Relaxed crystal structures

YTiTaO6 (P312), relaxed in r2SCAN:
{"group": "P312", "cell": {"a": 5.166, "c": 4.841}, "sites": [["Y", "1a", 0, 0, 0], ["Ti", "1d", "1/3", "2/3", 0.5], ["Ta", "1f", "2/3", "1/3", 0.5], ["O", "6l", 0.359, -0.003, 0.279]]}

YTaO4 (C2/c), relaxed in r2SCAN:
{"group": "I2/a", "cell": {"a": 5.327, "b": 10.966, "c": 5.06, "beta": 95.44}, "sites": [["Y", "4e", 0.25, 0.1186, 0], ["Ta", "4e", 0.25, 0.6482, 0], ["O", "8f", 0.0925, 0.5403, 0.7532], ["O", "8f", 1.0074, 0.7186, 0.2192]]}

YNbO4 (P2/c), relaxed in r2SCAN:
{"group": "P2/c", "cell": {"a": 5.106, "b": 5.43, "c": 5.313, "beta": 95.66}, "sites": [["Y", "2e", 0, 0.7592, 0.25], ["Nb", "2f", 0.5, 0.2961, 0.25], ["O", "4g", 0.2639, 0.4402, 0.4803], ["O", "4g", 0.2533, 0.0792, 0.0949]]}

YNbO4 (C2/c), relaxed in HSEsol:
{"group": "I2/a", "cell": {"a": 5.257, "b": 10.844, "c": 5.027, "beta": 94.85}, "sites": [["Y", "4e", 0.25, 0.1204, 0], ["Nb", "4e", 0.25, 0.6454, 0], ["O", "8f", 0.0918, 0.5398, 0.7526], ["O", "8f", 0.0058, 0.7187, 0.2133]]}

LaY2Ta3O12 (C2/c), relaxed in r2SCAN:
{"group": "I2/a", "cell": {"a": 5.423, "b": 33.469, "c": 5.097, "beta": 95.38}, "sites": [["Y", "4e", 0.25, 0.0387, 0], ["La", "4e", 0.25, 0.373, 0], ["Y", "4e", 0.25, 0.7063, 0], ["Ta", "4e", 0.25, 0.2178, 0], ["Ta", "4e", 0.25, 0.547, 0], ["Ta", "4e", 0.25, 0.8848, 0], ["O", "8f", 0.0886, 0.1825, 0.7605], ["O", "8f", 0.0883, 0.5123, 0.7547], ["O", "8f", 0.1112, 0.8479, 0.7549], ["O", "8f", 0.01, 0.2389, 0.2275], ["O", "8f", 0.0176, 0.5708, 0.2175], ["O", "8f", 0.0056, 0.9086, 0.205]]}

SmY2Ta3O12 (C2/c), relaxed in r2SCAN:
{"group": "I2/a", "cell": {"a": 5.365, "b": 33.105, "c": 5.076, "beta": 95.43}, "sites": [["Y", "4e", 0.25, 0.0392, 0], ["Sm", "4e", 0.25, 0.3731, 0], ["Y", "4e", 0.25, 0.7063, 0], ["Ta", "4e", 0.25, 0.2167, 0], ["Ta", "4e", 0.25, 0.5485, 0], ["Ta", "4e", 0.25, 0.8834, 0], ["O", "8f", 0.0915, 0.181, 0.7558], ["O", "8f", 0.0909, 0.513, 0.7538], ["O", "8f", 0.0998, 0.8471, 0.7542], ["O", "8f", 0.0082, 0.2393, 0.2217], ["O", "8f", 0.0107, 0.5721, 0.2179], ["O", "8f", 0.0073, 0.9071, 0.2134]]}

Y3Ta2NbO12 (C2/c), relaxed in r2SCAN:
{"group": "I2/a", "cell": {"a": 5.317, "b": 32.919, "c": 5.068, "beta": 95.05}, "sites": [["Y", "4e", 0.25, 0.0396, 0], ["Y", "4e", 0.25, 0.3732, 0], ["Y", "4e", 0.25, 0.7068, 0], ["Nb", "4e", 0.25, 0.2149, 0], ["Ta", "4e", 0.25, 0.5491, 0], ["Ta", "4e", 0.25, 0.8824, 0], ["O", "8f", 0.092, 0.18, 0.7508], ["O", "8f", 0.0919, 0.5134, 0.7533], ["O", "8f", 0.0916, 0.8468, 0.7539], ["O", "8f", 0.0045, 0.2393, 0.2094], ["O", "8f", 0.0068, 0.5728, 0.2176], ["O", "8f", 0.0068, 0.9062, 0.2177]]}

NdY2Ta3O12 (C2/c), relaxed in r2SCAN:
{"group": "I2/a", "cell": {"a": 5.386, "b": 11.089, "c": 15.267, "beta": 95.38}, "sites": [["Nd", "4e", 0.25, 0.1216, 0], ["Y", "8f", 0.2508, 0.1168, 0.3333], ["Ta", "4e", 0.25, 0.644, 0], ["Ta", "8f", 0.2459, 0.6513, 0.3315], ["O", "8f", 0.0927, 0.5433, 0.2496], ["O", "8f", 0.1028, 0.5431, 0.5878], ["O", "8f", 0.09, 0.5385, 0.9182], ["O", "8f", 0.0131, 0.714, 0.0736], ["O", "8f", 0.0094, 0.7237, 0.4041], ["O", "8f", 0.006, 0.7179, 0.7388]]}

YAlO3 (P63/mmc), relaxed in r2SCAN:
{"group": "P6_3/mmc", "cell": {"a": 3.456, "c": 11.365}, "sites": [["Y", "2a", 0, 0, 0], ["Al", "2c", "1/3", "2/3", 0.25], ["O", "2b", 0, 0, 0.25], ["O", "4f", "1/3", "2/3", 0.0916]]}

SmY2Ta3O12 (P2/c), relaxed in r2SCAN:
{"group": "P2/c", "cell": {"a": 5.142, "b": 16.466, "c": 5.333, "beta": 96.55}, "sites": [["Sm", "2e", 0, 0.2544, 0.25], ["Y", "2e", 0, 0.5887, 0.25], ["Y", "2e", 0, 0.9227, 0.25], ["Ta", "2f", 0.5, 0.1007, 0.25], ["Ta", "2f", 0.5, 0.4362, 0.25], ["Ta", "2f", 0.5, 0.77, 0.25], ["O", "4g", 0.2689, 0.1444, 0.4918], ["O", "4g", 0.2692, 0.4781, 0.4943], ["O", "4g", 0.271, 0.8146, 0.4897], ["O", "4g", 0.251, 0.0276, 0.1006], ["O", "4g", 0.2536, 0.3629, 0.0984], ["O", "4g", 0.253, 0.6954, 0.1068]]}

SmY2Ta3O12 (C2/c), relaxed in r2SCAN:
{"group": "I2/a", "cell": {"a": 16.099, "b": 11.034, "c": 5.074, "beta": 95.47}, "sites": [["Sm", "4e", 0.25, 0.8822, 0], ["Y", "8f", 0.0834, 0.1188, 0.0015], ["Ta", "4e", 0.25, 0.3495, 0], ["Ta", "8f", 0.0814, 0.6478, 0.0008], ["O", "8f", 0.0305, 0.5412, 0.7509], ["O", "8f", 0.3667, 0.5392, 0.7566], ["O", "8f", 0.6969, 0.5428, 0.7563], ["O", "8f", 0.0006, 0.7183, 0.2163], ["O", "8f", 0.3384, 0.7189, 0.2146], ["O", "8f", 0.6699, 0.7181, 0.2238]]}
